Relaxed point defects in Ca3Ti2O7 (Cmc21)

Each is one defect in a periodic cell, named by the atoms that it adds and removes. Nearby atoms may have rearranged, and its site needn't be the most stable one. Unless it was free, the lattice is the bulk crystal's, which may come from another functional.

K in place of one Ca atom (Ca23KO56Ti16, atomic moments summing to 0.9 μB), loosely relaxed in r2SCAN:
96
Lattice="0 0 10.9018 9.6924 2.7029 5.4509 0 10.8114 5.4509" pbc="T T T"
Ca 0 4.062 2.751
O 3.852 1.074 2.851
Ti 1.936 1.349 2.959
O 0.002 1.695 3.012
O 1.635 5.199 4.063
O 2.167 2.51 4.476
Ca -0.001 6.742 5.45
Ca 0.001 1.329 5.493
O 5.835 1.657 5.525
O 3.844 4.401 5.549
O 0.006 3.678 5.706
Ti 1.934 4.05 5.668
Ti 1.929 9.458 5.667
Ca 3.622 1.288 5.838
Ca 6.07 3.979 5.826
Ca 3.607 6.715 5.854
O 1.631 5.595 6.802
O 7.901 2.784 6.922
O 1.788 10.891 6.919
O 2.178 2.901 7.183
O 7.553 5.604 7.18
O 2.175 8.264 7.193
O 0.009 1.739 8.34
O 5.842 3.788 8.309
O 3.829 6.424 8.289
O 5.847 9.113 8.269
Ti 1.926 1.358 8.407
Ti 7.761 4.058 8.412
Ti 1.928 6.767 8.394
Ti 7.751 9.467 8.396
Ca 3.628 4.112 8.523
Ca 3.606 9.533 8.541
Ca 6.053 6.787 8.589
O 1.645 5.199 9.523
O 8.056 7.903 9.512
O 8.049 2.522 9.57
O 1.637 10.628 9.566
O 2.224 2.566 9.901
O 7.539 5.214 9.932
O 2.137 7.909 9.935
O 7.546 10.587 9.937
K 0.004 1.367 11.035
O 5.845 1.687 11.001
O 3.876 4.452 11.021
O 5.866 7.103 11.002
O 3.83 9.769 10.991
Ti 2.048 4.084 11.107
Ti 7.77 6.765 11.119
Ti 1.922 9.458 11.131
Ti 7.75 12.164 11.12
O 0 3.897 11.228
O 9.688 11.802 11.199
Ca 3.623 1.268 11.28
Ca 6.086 4.013 11.302
Ca 3.642 6.78 11.3
Ca 6.057 9.423 11.29
O 1.654 5.624 12.222
O 8.072 8.305 12.246
O 8.037 2.894 12.272
O 1.651 11.004 12.266
O 2.141 2.9 12.628
O 7.537 5.612 12.64
O 7.498 10.966 12.642
O 2.167 8.32 12.671
Ca 9.69 6.803 13.606
Ca 0 9.498 13.642
Ca 9.688 12.194 13.644
O 5.863 3.764 13.73
O 3.821 6.417 13.715
O 5.854 9.092 13.716
O 3.85 11.845 13.715
Ti 1.922 6.76 13.846
Ti 7.745 9.466 13.835
Ti 7.794 4.068 13.858
O 9.685 9.839 13.904
Ca 3.636 4.088 14.032
Ca 6.047 6.779 13.975
Ca 3.644 9.52 14.016
Ca 6.081 12.256 13.989
O 8.002 2.492 14.975
O 8.033 7.906 14.975
O 1.696 10.599 14.972
O 7.492 5.265 15.358
O 2.131 7.881 15.391
O 7.526 10.617 15.379
Ca 9.684 9.446 16.339
O 3.848 9.759 16.424
O 5.814 7.125 16.462
Ti 7.65 6.78 16.555
O 9.683 11.782 16.648
Ti 7.75 12.16 16.579
Ca 6.053 9.454 16.749
O 8.024 8.321 17.677
O 7.508 11.016 18.115
O 9.685 9.836 19.326
Ca 6.063 12.245 19.464

K in place of one Ca atom (Ca23KO56Ti16, charge -1), loosely relaxed in r2SCAN:
96
Lattice="0 0 10.9018 9.6924 2.7029 5.4509 0 10.8114 5.4509" pbc="T T T"
Ti 1.946 1.357 2.927
O 0.002 1.768 3.012
O 1.601 5.19 4.065
O 2.111 2.514 4.51
Ca 0.023 1.342 5.436
O 3.826 4.431 5.523
O 5.862 1.719 5.585
Ti 1.94 4.06 5.66
Ti 1.942 9.447 5.671
Ca 3.629 1.273 5.759
Ca 3.629 6.785 5.842
Ca 6.052 4.037 5.884
O 8.066 2.922 6.789
O 1.629 5.627 6.799
O 1.605 10.957 6.876
O 2.186 2.915 7.198
O 7.536 5.626 7.235
O 2.117 8.319 7.25
Ca 0.026 4.061 8.202
Ca 9.688 6.793 8.157
Ca 0.033 9.472 8.153
O 5.868 3.75 8.283
O 3.828 6.425 8.265
O 5.835 9.09 8.255
Ti 1.965 1.372 8.376
Ti 7.809 4.053 8.407
Ti 1.918 6.755 8.392
Ti 7.738 9.477 8.382
O 3.813 11.826 8.525
Ca 3.631 4.113 8.585
Ca 6.056 6.781 8.598
Ca 3.623 9.479 8.61
O 8.163 2.496 9.484
O 1.62 5.238 9.542
O 8.042 7.908 9.53
O 1.606 10.616 9.571
O 2.071 2.6 9.852
O 2.172 7.913 9.945
O 7.479 10.606 9.939
O 7.546 5.192 9.961
Ca 0.033 1.323 10.885
O 6.014 1.836 10.858
Ca 9.681 9.425 10.875
O 3.82 4.429 11.001
O 5.853 7.069 11.015
O 3.836 9.76 11.024
Ti 1.944 4.042 11.123
Ti 7.783 6.758 11.13
Ti 1.895 9.45 11.12
Ti 7.774 12.163 11.128
K 3.708 1.289 11.231
O 9.683 6.39 11.229
O 0.021 9.036 11.223
O 9.673 11.77 11.176
Ca 6.051 4.064 11.322
Ca 3.618 6.737 11.32
Ca 6.059 9.393 11.32
O 8.101 2.918 12.249
O 1.618 5.623 12.248
O 8.047 8.323 12.252
O 1.635 11.016 12.267
O 2.136 2.939 12.7
O 7.52 5.62 12.686
O 2.165 8.318 12.698
O 7.522 11.017 12.67
Ca 0.012 9.5 13.625
O 5.856 3.704 13.707
O 5.855 9.106 13.734
O 3.839 11.829 13.688
Ti 7.784 4.051 13.836
O 3.815 6.431 13.75
Ti 1.902 6.76 13.844
O 9.688 4.413 13.896
Ti 7.766 9.468 13.859
O 9.677 9.839 13.927
Ca 3.633 4.109 14.032
Ca 6.055 6.794 14.043
Ca 3.638 9.512 14.009
Ca 6.069 12.254 13.982
O 8.056 2.482 14.969
O 8.05 7.887 14.975
O 1.667 10.623 15.012
O 7.546 5.168 15.407
O 2.043 7.856 15.406
O 7.523 10.585 15.404
Ca 9.683 9.416 16.343
O 5.868 7.038 16.443
O 3.831 9.497 16.428
Ti 7.778 6.723 16.577
Ti 7.762 12.178 16.561
O 9.687 6.378 16.651
Ca 6.067 9.349 16.733
O 8.035 8.315 17.691
O 7.452 11.032 18.113
O 9.646 9.844 19.329
Ca 6.052 12.22 19.535

Cr in place of one Ti atom (Ca24CrO56Ti15, charge +2), loosely relaxed in r2SCAN:
96
Lattice="0 0 10.9018 9.6924 2.7029 5.4509 0 10.8114 5.4509" pbc="T T T"
O 3.709 1.099 2.833
O 0.15 1.716 2.979
Cr 1.878 1.439 3.07
O 1.638 5.173 4.066
O 2.15 2.428 4.443
O 3.81 4.346 5.49
O 5.869 1.672 5.551
O 0.021 3.65 5.695
Ti 1.911 4.122 5.724
O 0.007 9.095 5.744
Ti 1.919 9.508 5.698
Ca 6.048 3.992 5.774
Ca 3.656 1.33 5.897
Ca 3.64 6.714 5.864
O 8.072 2.923 6.815
O 1.631 5.604 6.802
O 1.654 11.017 6.815
O 2.176 2.909 7.202
O 7.527 5.594 7.234
O 2.173 8.299 7.228
Ca 9.649 6.834 8.172
O 5.843 3.665 8.272
O 3.83 6.378 8.285
O 5.851 9.188 8.273
Ti 1.924 1.345 8.394
Ti 7.65 4.027 8.38
Ti 1.947 6.811 8.411
Ti 7.771 9.479 8.396
O 0.02 7.113 8.473
Ca 3.612 9.574 8.536
Ca 3.621 4.075 8.613
Ca 6.053 6.85 8.554
O 1.657 10.733 9.4
O 8.077 2.518 9.524
O 8.038 7.92 9.536
O 1.642 5.184 9.563
O 2.137 2.481 9.947
O 7.573 5.178 9.922
O 2.192 7.92 9.941
O 7.547 10.608 9.953
Ca 0.002 1.307 10.89
Ca 9.676 9.471 10.911
O 3.822 9.861 10.919
O 5.871 1.67 11.003
Ca 9.626 4.016 10.967
O 5.861 7.063 10.985
Ti 1.869 4.063 11.088
O 3.809 4.3 11.087
Ti 7.757 6.753 11.109
O 0.042 9.129 11.13
Ti 7.767 12.156 11.125
O -0.001 3.637 11.231
Ti 1.968 9.426 11.19
Ca 3.612 1.334 11.326
Ca 6.06 4.003 11.32
Ca 3.633 6.646 11.3
Ca 6.046 9.411 11.284
O 1.649 11.039 12.205
O 8.038 2.893 12.264
O 1.632 5.566 12.283
O 8.064 8.291 12.256
O 2.115 2.781 12.739
O 7.535 5.599 12.653
O 2.198 8.335 12.666
O 7.561 11.017 12.68
Ca 9.672 6.773 13.628
Ca 9.668 12.175 13.625
O 5.856 3.708 13.748
O 3.832 6.421 13.713
O 5.874 9.136 13.724
O 3.822 11.812 13.729
Ti 7.762 4.057 13.849
Ti 7.774 9.453 13.844
O 9.69 4.416 13.883
Ti 1.941 6.749 13.895
O 0.012 7.13 13.901
Ca 3.631 4.109 13.966
Ca 6.065 6.805 14.014
Ca 6.047 12.133 14.048
Ca 3.653 9.488 14.096
O 8.044 2.498 14.987
O 8.061 7.897 14.996
O 1.638 10.596 14.965
O 7.537 5.208 15.385
O 2.169 7.886 15.404
O 7.552 10.601 15.399
Ca 9.676 9.454 16.367
O 5.862 7.084 16.471
O 3.833 9.805 16.481
Ti 7.745 6.748 16.575
Ti 7.762 12.157 16.569
Ca 6.063 9.423 16.755
O 8.049 8.303 17.72
O 7.575 11.034 18.123
Ca 9.673 12.187 19.09
Ca 6.049 12.198 19.479

Cr in place of one Ti atom (Ca24CrO56Ti15, charge -2, atomic moments summing to 3.6 μB), loosely relaxed in r2SCAN:
96
Lattice="0 0 10.9018 9.6924 2.7029 5.4509 0 10.8114 5.4509" pbc="T T T"
Ca 0 4.072 2.707
Cr 1.905 1.361 2.941
O 1.62 5.203 4.08
O 2.132 2.517 4.507
Ca 0.01 1.316 5.395
O 3.834 4.393 5.55
O 5.851 1.698 5.55
Ti 1.923 4.019 5.644
Ti 1.929 9.472 5.681
Ca 3.623 1.28 5.775
O 0.01 9.056 5.757
Ca 6.059 4.003 5.875
Ca 3.626 6.695 5.855
O 8.057 2.909 6.8
O 1.619 5.622 6.804
O 1.647 10.995 6.819
O 2.174 2.916 7.228
O 7.497 5.621 7.229
O 2.203 8.306 7.221
Ca 0.001 9.521 8.155
O 5.843 3.705 8.28
O 3.835 6.39 8.278
O 5.842 9.114 8.278
O 3.866 11.874 8.329
Ti 1.942 1.357 8.382
Ti 7.785 4.071 8.387
Ti 1.93 6.751 8.381
Ti 7.762 9.468 8.387
O 0.012 1.757 8.49
O 9.666 4.434 8.457
O 0.002 7.162 8.469
Ca 3.634 4.091 8.6
Ca 6.057 6.812 8.596
Ca 3.618 9.586 8.563
O 8.06 2.481 9.537
O 1.625 5.19 9.527
O 8.069 7.892 9.531
O 1.62 10.594 9.562
O 2.169 7.887 9.95
O 2.205 2.484 9.951
O 7.512 5.196 9.955
O 7.517 10.598 9.952
Ca 0.006 1.309 10.895
Ca 9.685 9.42 10.877
O 5.844 1.699 11.016
O 3.838 4.406 11.012
O 5.844 7.099 11.009
O 3.836 9.783 11.003
Ti 1.933 4.027 11.143
Ti 7.761 6.748 11.115
Ti 1.911 9.453 11.082
Ti 7.762 12.154 11.114
O 0 3.656 11.19
O 9.687 6.366 11.213
O 0.001 9.045 11.205
Ca 6.067 4.007 11.314
Ca 3.626 6.712 11.311
Ca 6.06 9.408 11.307
Ca 3.624 1.315 11.402
O 1.619 5.617 12.25
O 8.08 2.917 12.254
O 8.061 8.324 12.255
O 1.618 11.013 12.264
O 2.157 2.916 12.668
O 7.514 5.62 12.683
O 2.183 8.309 12.68
O 7.501 11.022 12.677
Ca 9.686 6.797 13.603
O 5.863 3.716 13.726
O 3.832 6.383 13.727
O 5.846 9.102 13.728
O 3.835 11.81 13.682
Ti 7.776 4.062 13.841
Ti 1.933 6.767 13.842
Ti 7.761 9.471 13.836
O 0.003 7.155 13.929
Ca 3.633 4.045 14.039
Ca 6.058 6.795 14.048
Ca 3.632 9.511 14.034
Ca 6.056 12.224 14.037
O 8.083 2.487 14.983
O 8.066 7.896 14.982
O 1.627 10.6 14.98
O 7.514 5.191 15.408
O 2.191 7.902 15.398
O 7.506 10.602 15.4
Ca 9.686 9.413 16.318
O 3.843 9.821 16.449
O 5.842 7.102 16.453
Ti 7.763 6.746 16.565
Ti 7.756 12.156 16.563
Ca 6.062 9.407 16.761
O 8.066 8.318 17.707
O 7.51 11.018 18.13
Ca 9.689 12.199 19.045
Ca 6.065 12.223 19.491

Cr in place of one Ti atom (Ca24CrO56Ti15, charge -1, atomic moments summing to 2.7 μB), loosely relaxed in r2SCAN:
96
Lattice="0 0 10.9018 9.6924 2.7029 5.4509 0 10.8114 5.4509" pbc="T T T"
Ca 0.018 4.063 2.72
Cr 1.904 1.36 2.943
O 1.623 5.207 4.082
O 2.118 2.523 4.505
Ca 0.026 1.318 5.405
Ca 0.009 6.721 5.437
O 5.862 1.688 5.549
O 3.832 4.386 5.547
Ti 1.929 4.02 5.649
Ti 1.937 9.474 5.683
Ca 3.619 1.282 5.765
O 0.003 9.067 5.751
Ca 6.052 3.997 5.876
Ca 3.622 6.693 5.852
O 8.053 2.914 6.789
O 1.621 5.618 6.806
O 1.651 10.988 6.822
O 2.159 2.914 7.225
O 7.507 5.628 7.232
O 2.192 8.304 7.217
Ca 0.009 4.089 8.162
Ca 0.017 9.513 8.172
O 5.852 3.708 8.278
O 3.832 6.391 8.277
O 5.852 9.126 8.276
O 3.865 11.886 8.332
Ti 1.946 1.352 8.385
Ti 7.785 4.068 8.392
Ti 1.935 6.748 8.384
Ti 7.769 9.468 8.396
O 0.002 1.75 8.486
O 9.657 4.422 8.455
Ca 3.632 4.088 8.593
Ca 6.045 6.815 8.591
Ca 3.613 9.592 8.556
O 8.048 2.483 9.529
O 1.628 5.194 9.529
O 8.057 7.894 9.521
O 1.625 10.599 9.568
O 2.193 2.484 9.948
O 2.159 7.891 9.945
O 7.514 5.195 9.955
O 7.526 10.594 9.957
Ca 0.025 1.316 10.906
Ca 0.008 6.716 10.88
O 5.854 1.692 11.014
O 3.835 4.396 11.013
O 5.852 7.094 11.004
O 3.833 9.78 11.002
Ti 1.935 4.03 11.144
Ti 7.765 6.748 11.125
Ti 1.918 9.455 11.088
Ti 7.769 12.156 11.125
O 9.676 6.377 11.206
Ca 6.06 4.005 11.315
Ca 3.623 6.712 11.304
Ca 6.052 9.407 11.305
Ca 3.622 1.317 11.403
O 8.075 2.918 12.247
O 8.054 8.328 12.246
O 1.622 5.613 12.25
O 1.618 11.007 12.268
O 2.141 2.914 12.664
O 7.521 5.626 12.684
O 2.172 8.305 12.675
O 7.514 11.029 12.681
Ca 0.014 9.487 13.602
O 5.873 3.721 13.723
O 3.831 6.384 13.724
O 5.853 9.112 13.723
O 3.831 11.816 13.681
Ti 1.939 6.76 13.847
Ti 7.763 9.468 13.844
Ti 7.781 4.06 13.851
O 9.684 9.855 13.915
Ca 3.63 4.034 14.032
Ca 6.05 6.796 14.043
Ca 3.627 9.509 14.026
Ca 6.048 12.219 14.037
O 8.073 2.49 14.974
O 8.056 7.899 14.974
O 1.628 10.605 14.983
O 7.513 5.188 15.411
O 2.183 7.904 15.394
O 7.509 10.597 15.403
O 3.841 9.82 16.444
O 5.85 7.098 16.451
O 9.68 6.369 16.633
Ti 7.765 6.749 16.574
O 9.684 11.758 16.645
Ti 7.761 12.16 16.571
Ca 6.054 9.409 16.765
O 8.059 8.32 17.699
O 7.523 11.025 18.131
O 9.687 9.849 19.375
Ca 6.058 12.218 19.492

Rh in place of one Ti atom (Ca24O56RhTi15, charge -1), loosely relaxed in r2SCAN:
96
Lattice="0 0 10.9018 9.6924 2.7029 5.4509 0 10.8114 5.4509" pbc="T T T"
Ca 0.017 4.087 2.71
Rh 1.907 1.359 2.932
O 1.629 5.202 4.077
O 2.172 2.526 4.535
Ca 0.026 1.318 5.41
Ca 0.006 6.715 5.432
O 5.861 1.694 5.548
O 3.839 4.414 5.578
Ti 1.936 4.028 5.667
Ti 1.928 9.457 5.666
Ca 3.633 1.274 5.804
Ca 6.056 4.004 5.876
Ca 3.632 6.714 5.864
O 8.057 2.911 6.791
O 1.618 5.616 6.8
O 1.623 10.977 6.77
O 2.157 2.917 7.233
O 7.486 5.625 7.225
O 2.183 8.311 7.223
Ca 0.004 4.086 8.159
Ca 0.002 9.507 8.152
O 5.849 3.697 8.272
O 3.829 6.403 8.276
O 5.85 9.11 8.274
O 3.925 11.853 8.321
Ti 1.947 1.35 8.391
Ti 7.769 4.074 8.398
Ti 1.931 6.756 8.389
Ti 7.759 9.467 8.396
O 0.004 1.747 8.479
O 9.62 4.457 8.47
Ca 3.633 4.095 8.58
Ca 6.043 6.81 8.604
Ca 3.615 9.573 8.571
O 8.047 2.48 9.529
O 1.617 5.186 9.515
O 8.057 7.891 9.522
O 1.598 10.554 9.565
O 7.514 10.594 9.949
O 2.194 2.478 9.95
O 7.489 5.195 9.959
O 2.148 7.87 9.959
Ca 0.011 1.324 10.892
Ca 0.003 6.715 10.878
O 5.85 1.686 11.018
O 3.84 4.425 10.973
O 5.855 7.103 11.015
O 3.83 9.773 11.002
Ti 1.947 4.046 11.127
Ti 7.766 6.75 11.123
Ti 1.911 9.45 11.102
Ti 7.765 12.16 11.126
O 9.678 6.373 11.197
O 9.687 11.756 11.184
Ca 6.051 4.001 11.319
Ca 3.631 6.725 11.316
Ca 6.054 9.408 11.31
Ca 3.619 1.307 11.406
O 8.068 2.915 12.248
O 1.624 5.626 12.238
O 8.058 8.328 12.245
O 1.62 11.01 12.258
O 2.196 2.963 12.652
O 7.528 5.627 12.684
O 2.171 8.314 12.684
O 7.512 11.031 12.678
Ca 0.011 9.478 13.612
O 5.873 3.733 13.729
O 3.834 6.388 13.726
O 5.855 9.115 13.722
O 3.833 11.807 13.684
Ti 7.783 4.064 13.848
Ti 1.937 6.753 13.844
Ti 7.764 9.465 13.844
O 9.683 9.858 13.913
Ca 6.053 6.799 14.04
Ca 3.63 9.503 14.035
Ca 6.045 12.214 14.046
Ca 3.642 4.051 14.07
O 8.074 2.493 14.974
O 8.061 7.899 14.971
O 1.628 10.596 14.969
O 7.524 5.188 15.41
O 2.178 7.891 15.397
O 7.51 10.595 15.401
O 5.856 7.103 16.436
O 3.839 9.805 16.443
O 9.686 6.367 16.643
Ti 7.766 6.751 16.576
Ti 7.762 12.16 16.567
O 9.677 11.749 16.662
Ca 6.053 9.41 16.764
O 8.06 8.316 17.698
O 7.516 11.016 18.128
O 9.686 9.838 19.373
Ca 6.084 12.231 19.488

Rh in place of one Ti atom (Ca24O56RhTi15, charge +1, atomic moments summing to 1.9 μB), loosely relaxed in r2SCAN:
96
Lattice="0 0 10.9018 9.6924 2.7029 5.4509 0 10.8114 5.4509" pbc="T T T"
Rh 1.901 1.354 2.95
O 0.06 1.758 3.018
O 1.639 5.213 4.082
O 2.2 2.496 4.517
Ca 0.002 1.306 5.459
O 5.866 1.687 5.553
O 3.829 4.385 5.562
Ti 1.926 9.429 5.65
O 0.001 3.658 5.72
Ti 1.919 4.054 5.69
O 0.009 9.087 5.743
Ca 6.057 4.007 5.81
Ca 3.645 1.308 5.888
Ca 3.635 6.695 5.862
O 8.076 2.922 6.807
O 1.628 5.599 6.807
O 1.618 11.036 6.792
O 2.162 2.902 7.218
O 7.53 5.6 7.233
O 2.162 8.3 7.216
Ca 9.683 6.829 8.173
O 5.851 3.678 8.265
O 3.831 6.409 8.28
O 5.856 9.156 8.286
O 3.797 11.836 8.277
Ti 1.919 1.35 8.394
Ti 7.676 4.036 8.394
Ti 1.931 6.77 8.398
Ti 7.771 9.475 8.399
O 0.001 7.122 8.465
Ca 3.621 4.097 8.575
Ca 6.058 6.833 8.563
Ca 3.617 9.488 8.571
O 8.068 2.504 9.52
O 1.627 5.189 9.536
O 8.052 7.912 9.533
O 1.603 10.575 9.509
O 2.144 2.5 9.936
O 7.536 5.184 9.933
O 2.171 7.891 9.948
O 7.536 10.608 9.953
Ca 9.686 9.432 10.904
O 5.861 1.688 11.006
O 3.823 4.373 11.001
O 5.86 7.087 10.985
O 3.827 9.821 10.964
Ti 1.911 4.055 11.097
Ti 7.756 6.75 11.117
Ti 1.939 9.44 11.147
Ti 7.762 12.157 11.127
O 0.003 3.657 11.224
O 0.008 9.09 11.18
Ca 3.621 1.318 11.264
Ca 6.052 4.013 11.323
Ca 3.637 6.691 11.301
Ca 6.055 9.412 11.295
O 8.052 2.91 12.252
O 1.63 5.615 12.256
O 8.054 8.303 12.255
O 1.642 11.008 12.261
O 2.2 2.925 12.679
O 7.515 5.613 12.668
O 2.184 8.322 12.668
O 7.539 11.021 12.676
Ca 9.682 6.787 13.613
Ca 9.673 12.161 13.62
O 5.858 3.701 13.744
O 3.831 6.42 13.73
O 5.861 9.129 13.727
Ti 7.761 4.063 13.84
Ti 1.93 6.742 13.842
Ti 7.764 9.46 13.848
O 3.826 11.824 13.751
O 9.686 4.432 13.9
O 0.007 7.145 13.921
Ca 6.057 6.806 14.034
Ca 3.638 9.502 14.049
Ca 3.641 4.107 14.053
Ca 6.052 12.158 14.05
O 8.051 2.497 14.981
O 8.055 7.899 14.99
O 1.632 10.608 14.991
O 7.536 5.203 15.394
O 2.182 7.91 15.399
O 7.53 10.601 15.401
Ca 9.677 4.026 16.312
Ca 9.685 9.442 16.346
O 5.864 7.09 16.473
O 3.826 9.814 16.483
Ti 7.76 6.752 16.577
Ti 7.764 12.16 16.577
Ca 6.056 9.42 16.769
O 8.056 8.313 17.715
O 7.542 11.031 18.127
Ca 9.691 12.193 19.075
Ca 6.069 12.2 19.489

Rh in place of one Ti atom (Ca24O56RhTi15, charge +3, atomic moments summing to 3.6 μB), relaxed in r2SCAN:
96
Lattice="0 0 10.9018 9.6924 2.7029 5.4509 0 10.8114 5.4509" pbc="T T T"
Rh 1.895 1.361 2.931
O 0.041 1.769 3.035
O 1.649 5.188 4.077
O 2.196 2.45 4.48
O 5.877 1.674 5.564
O 3.821 4.351 5.555
Ti 1.934 9.403 5.63
O 0.007 3.664 5.707
Ti 1.909 4.087 5.698
O 0.021 9.113 5.745
Ca 6.062 4.004 5.806
Ca 3.658 1.321 5.892
Ca 3.648 6.683 5.853
O 8.073 2.917 6.822
O 1.638 5.599 6.8
O 1.614 11.074 6.821
O 2.139 2.896 7.208
O 7.525 5.597 7.226
O 2.138 8.322 7.229
Ca 9.659 6.832 8.175
O 5.845 3.68 8.273
O 3.823 6.421 8.281
O 5.869 9.176 8.291
O 3.811 11.839 8.268
Ti 1.926 1.343 8.391
Ti 7.666 4.039 8.39
Ti 1.931 6.792 8.404
Ti 7.772 9.477 8.396
O 0.012 7.105 8.462
Ca 3.621 4.096 8.559
Ca 6.057 6.839 8.552
Ca 3.635 9.498 8.564
O 8.061 2.517 9.534
O 1.629 5.188 9.536
O 8.044 7.921 9.548
O 1.623 10.627 9.48
O 2.107 2.496 9.941
O 7.529 5.194 9.931
O 2.161 7.904 9.948
O 7.567 10.619 9.951
Ca 9.665 4.014 10.935
Ca 9.666 9.443 10.911
O 5.871 1.659 11.008
O 3.807 4.332 11.018
O 5.859 7.082 10.997
O 3.826 9.831 10.956
Ti 1.884 4.075 11.063
Ti 7.741 6.75 11.108
Ti 7.757 12.166 11.13
O 0.003 3.661 11.232
O 0.028 9.126 11.167
Ti 1.96 9.427 11.179
Ca 3.627 1.322 11.257
Ca 6.047 3.997 11.302
Ca 3.642 6.671 11.29
Ca 6.061 9.415 11.278
O 8.039 2.901 12.267
O 1.637 5.609 12.259
O 8.053 8.292 12.269
O 1.659 11.015 12.252
O 2.167 2.893 12.705
O 7.534 5.604 12.661
O 2.188 8.322 12.672
O 7.57 11.014 12.672
Ca 9.661 6.791 13.618
Ca 9.648 12.159 13.636
O 3.831 6.418 13.734
O 5.869 9.154 13.738
O 5.862 3.705 13.75
Ti 7.741 4.06 13.838
Ti 1.935 6.72 13.834
Ti 7.764 9.448 13.844
O 3.824 11.838 13.767
O 9.689 4.394 13.888
O 0.022 7.122 13.919
Ca 3.645 4.098 14.033
Ca 6.063 6.817 14.02
Ca 6.063 12.158 14.038
Ca 3.651 9.497 14.05
O 8.049 2.508 14.995
O 8.058 7.904 14.998
O 1.645 10.605 14.998
O 7.557 5.211 15.384
O 2.177 7.903 15.408
O 7.568 10.607 15.398
Ca 9.657 4.027 16.322
Ca 9.666 9.459 16.367
O 5.864 7.083 16.468
O 3.822 9.809 16.501
Ti 7.747 6.759 16.58
Ti 7.764 12.162 16.569
Ca 6.064 9.425 16.755
O 8.051 8.307 17.725
O 7.577 11.026 18.123
Ca 9.674 12.182 19.089
Ca 6.075 12.188 19.476

Rh in place of one Ti atom (Ca24O56RhTi15, atomic moments summing to 0.9 μB), loosely relaxed in r2SCAN:
96
Lattice="0 0 10.9018 9.6924 2.7029 5.4509 0 10.8114 5.4509" pbc="T T T"
Ca 0 4.103 2.715
Rh 1.908 1.36 2.958
O 1.632 5.212 4.084
O 2.184 2.532 4.544
Ca 0.012 1.321 5.429
Ca 0 6.715 5.441
O 5.862 1.69 5.551
O 3.838 4.411 5.578
Ti 1.936 4.039 5.681
Ti 1.92 9.456 5.663
Ca 3.638 1.288 5.838
Ca 6.058 4.006 5.85
Ca 3.63 6.71 5.863
O 8.054 2.91 6.796
O 1.622 5.618 6.817
O 1.615 10.999 6.775
O 2.161 2.914 7.232
O 7.513 5.616 7.233
O 2.169 8.3 7.219
O 5.856 3.698 8.271
O 3.829 6.411 8.292
O 5.853 9.129 8.269
O 3.858 11.838 8.302
Ti 1.934 1.35 8.392
Ti 7.735 4.058 8.396
Ti 1.926 6.762 8.385
Ti 7.761 9.475 8.398
O 9.672 4.462 8.467
Ca 3.631 4.098 8.579
Ca 6.051 6.816 8.587
Ca 3.615 9.52 8.564
O 8.062 2.497 9.522
O 1.625 5.185 9.538
O 8.052 7.904 9.528
O 1.606 10.585 9.524
O 2.169 2.484 9.948
O 7.515 10.6 9.949
O 7.509 5.193 9.951
O 2.157 7.891 9.953
O 5.856 1.691 11.007
O 3.825 4.384 11.006
O 5.855 7.099 11.005
O 3.828 9.803 10.971
Ti 1.918 4.049 11.106
Ti 7.762 6.747 11.121
Ti 1.93 9.438 11.131
Ti 7.765 12.16 11.126
O 0.001 3.656 11.212
O 9.684 6.381 11.2
O 0.001 9.08 11.191
O 9.689 11.762 11.184
Ca 3.616 1.3 11.334
Ca 6.05 4.008 11.322
Ca 3.629 6.7 11.298
Ca 6.051 9.412 11.306
O 8.058 2.918 12.249
O 1.626 5.615 12.253
O 8.048 8.318 12.254
O 1.633 11.015 12.257
O 2.181 2.927 12.687
O 7.518 5.62 12.679
O 2.18 8.322 12.67
O 7.525 11.024 12.679
Ca 9.691 6.79 13.613
Ca 0 9.487 13.618
Ca 9.686 12.188 13.607
O 5.865 3.713 13.738
O 3.829 6.404 13.724
O 5.858 9.122 13.733
O 3.83 11.817 13.716
Ti 7.773 4.065 13.847
Ti 7.764 9.463 13.845
O 9.691 4.441 13.916
Ti 1.931 6.748 13.852
O 9.688 9.842 13.923
Ca 6.053 6.803 14.034
Ca 3.635 9.502 14.047
Ca 6.05 12.196 14.042
Ca 3.642 4.08 14.06
O 8.059 2.492 14.976
O 8.058 7.898 14.986
O 1.629 10.599 14.976
O 7.53 5.195 15.405
O 2.178 7.905 15.395
O 7.522 10.605 15.4
Ca 9.687 4.025 16.335
Ca 9.691 9.437 16.341
O 5.861 7.094 16.456
O 3.834 9.798 16.452
Ti 7.76 6.754 16.577
Ti 7.761 12.164 16.572
Ca 6.055 9.416 16.759
O 8.058 8.316 17.705
O 7.531 11.029 18.125
O 9.69 9.845 19.369
Ca 6.069 12.211 19.493
